Relaxed structures: Im-3m Mo(110) on P-43m Cu3TaS4(110)

6 cells of Mo(110) on 1 of Cu3TaS4(110), with [1-1-1] along [001]; the film is strained by −0.1% and −0.1% in the plane and +0.1% along its normal. The learned potential PET-MAD placed the film on the substrate, for up to three pairs of terminations. DFT then relaxed up to 6 Å on each side of the interface, with the rest of the substrate held and the rest of the film rigid, and the same atoms of each slab alone.

The interface (Cu15Mo36S20Ta5), relaxed in r2SCAN+rVV10:
76
Lattice="5.4481 0 0 0 7.7047 0 0 0 44.8" pbc="T T F"
S 4.171 4.212 6.966
Cu 2.97 6 7.417
S 1.366 2.035 8.825
Ta 2.741 3.852 8.781
Cu 0.016 3.923 8.88
S 1.402 5.798 8.967
Cu 2.653 1.918 10.742
S 4.036 3.804 10.697
Cu 2.778 5.724 10.818
S 4.054 7.703 10.816
Cu 0 0 12.696
Ta 2.724 0 12.696
S 1.391 1.885 12.696
S 1.391 5.819 12.696
S 4.057 0 14.582
Cu 2.724 1.926 14.622
Cu 2.724 5.779 14.622
S 4.057 3.852 14.663
S 1.391 1.967 16.548
Cu 0 3.852 16.548
Ta 2.724 3.852 16.548
S 1.391 5.738 16.548
S 4.057 3.852 18.434
S 4.057 0 18.515
Cu 2.724 1.926 18.475
Cu 2.724 5.779 18.475
Cu 0 0 20.401
Ta 2.724 0 20.401
S 1.391 1.885 20.401
S 1.391 5.819 20.401
Cu 2.792 5.633 22.244
S 4.069 7.704 22.248
Cu 2.746 1.978 22.342
S 4.096 3.787 22.609
S 1.148 5.554 23.93
S 1.314 1.978 24.269
Ta 2.69 3.891 24.497
Cu 5.316 3.786 24.762
Cu 1.377 7.535 24.823
S 3.924 6.969 25.242
Mo 1.738 2.558 26.829
Mo 3.624 5.131 26.824
Mo 1.003 5.189 26.802
Mo 4.429 2.607 26.942
Mo 5.357 0.046 27.013
Mo 2.623 0.057 27.061
Mo 5.386 3.875 29.047
Mo 3.549 1.325 29.149
Mo 2.659 3.87 29.105
Mo 1.764 6.426 29.098
Mo 4.496 6.457 29.111
Mo 0.837 1.336 29.161
Mo 5.387 0.028 31.332
Mo 1.731 2.612 31.332
Mo 0.834 5.163 31.337
Mo 3.563 5.16 31.323
Mo 2.664 0.027 31.351
Mo 4.465 2.61 31.353
Mo 0.839 1.319 33.567
Mo 3.563 1.319 33.567
Mo 2.655 3.887 33.567
Mo 5.379 3.887 33.567
Mo 1.747 6.455 33.567
Mo 4.471 6.455 33.567
Mo 2.659 0.036 35.793
Mo 5.383 0.036 35.793
Mo 1.751 2.604 35.793
Mo 4.475 2.604 35.793
Mo 0.843 5.172 35.793
Mo 3.567 5.172 35.793
Mo 0.842 1.318 37.919
Mo 3.567 1.318 37.919
Mo 2.658 3.886 37.919
Mo 5.383 3.886 37.919
Mo 1.75 6.454 37.919
Mo 4.475 6.454 37.919

The strained slab of Im-3m Mo(110) alone (Mo36), relaxed in r2SCAN+rVV10:
36
Lattice="5.4481 0 0 0 7.7047 0 0 0 24" pbc="T T F"
Mo 2.675 0.023 6.516
Mo 5.399 0.023 6.516
Mo 1.767 2.591 6.516
Mo 4.491 2.591 6.516
Mo 0.859 5.16 6.516
Mo 3.583 5.16 6.516
Mo 0.859 1.308 8.638
Mo 3.583 1.308 8.638
Mo 2.675 3.876 8.638
Mo 5.399 3.876 8.638
Mo 1.767 6.444 8.638
Mo 4.491 6.444 8.638
Mo 2.675 0.023 10.875
Mo 5.4 0.023 10.875
Mo 1.768 2.592 10.875
Mo 4.492 2.592 10.875
Mo 0.859 5.16 10.875
Mo 3.583 5.16 10.875
Mo 0.859 1.307 13.106
Mo 3.583 1.307 13.106
Mo 2.676 3.875 13.106
Mo 5.4 3.875 13.106
Mo 1.767 6.444 13.106
Mo 4.492 6.444 13.106
Mo 2.679 0.024 15.331
Mo 5.403 0.024 15.331
Mo 1.771 2.593 15.331
Mo 4.495 2.593 15.331
Mo 0.863 5.161 15.331
Mo 3.587 5.161 15.331
Mo 0.863 1.306 17.458
Mo 3.587 1.306 17.458
Mo 2.679 3.875 17.458
Mo 5.403 3.875 17.458
Mo 1.77 6.443 17.458
Mo 4.495 6.443 17.458
